Relaxed point defects in Hf2GeN (P63/mmc)

Each is one defect in a periodic cell, named by the atoms that it adds and removes. Nearby atoms may have rearranged, and its site needn't be the most stable one. Unless it was free, the lattice is the bulk crystal's, which may come from another functional.

O in place of one N atom (Ge18Hf36N17O), relaxed in r2SCAN:
72
Lattice="-9.7197 0 0 4.8598 -8.4175 0 0 0 13.356" pbc="T T T"
N -3.24 -5.611 0
N 3.24 -5.611 0
N -4.86 -2.806 0.008
N -1.62 -2.806 0
N 1.62 -2.806 0
N -6.48 0 0
N -3.24 0 0
O 0 0 0
Hf -3.21 -7.465 1.276
Hf 0 -7.482 1.251
Hf 3.21 -7.465 1.276
Hf -4.86 -4.68 1.257
Hf -1.62 -4.677 1.251
Hf 1.62 -4.677 1.251
Hf -6.483 -1.869 1.257
Hf -3.237 -1.869 1.257
Hf 0 -1.905 1.276
Ge -4.86 -6.554 3.339
Ge -1.614 -6.544 3.339
Ge 1.614 -6.544 3.339
Ge -6.475 -3.739 3.341
Ge -3.244 -3.739 3.341
Ge 0 -3.747 3.339
Ge -8.106 -0.932 3.339
Ge -4.86 -0.94 3.341
Ge -1.613 -0.932 3.339
Hf -3.238 -7.481 5.422
Hf 0 -7.485 5.424
Hf 3.238 -7.481 5.422
Hf -4.86 -4.676 5.422
Hf -1.623 -4.675 5.424
Hf 1.623 -4.675 5.424
Hf -6.479 -1.871 5.422
Hf -3.241 -1.871 5.422
Hf 0 -1.873 5.422
N -3.24 -5.612 6.678
N 0 -5.612 6.672
N 3.24 -5.612 6.678
N -4.86 -2.806 6.684
N -1.62 -2.805 6.678
N 1.62 -2.805 6.678
N -6.481 0 6.678
N -3.239 0 6.678
N 0 0 6.678
Hf -4.86 -6.545 7.934
Hf -1.619 -6.547 7.934
Hf 1.619 -6.547 7.934
Hf -6.482 -3.743 7.932
Hf -3.237 -3.743 7.932
Hf 0 -3.742 7.934
Hf -8.098 -0.936 7.934
Hf -4.86 -0.932 7.932
Hf -1.622 -0.936 7.934
Ge -3.246 -7.486 10.017
Ge 0 -7.477 10.015
Ge 3.246 -7.486 10.017
Ge -4.86 -4.67 10.017
Ge -1.616 -4.679 10.015
Ge 1.616 -4.679 10.015
Ge -6.474 -1.874 10.017
Ge -3.245 -1.874 10.017
Ge 0 -1.863 10.017
Hf -4.86 -6.513 12.08
Hf -1.623 -6.549 12.099
Hf 1.623 -6.549 12.099
Hf -6.479 -3.741 12.105
Hf -3.24 -3.741 12.105
Hf 0 -3.737 12.099
Hf -8.07 -0.952 12.08
Hf -1.65 -0.952 12.08
Hf -4.86 -0.936 12.105
N 0 -5.612 13.348
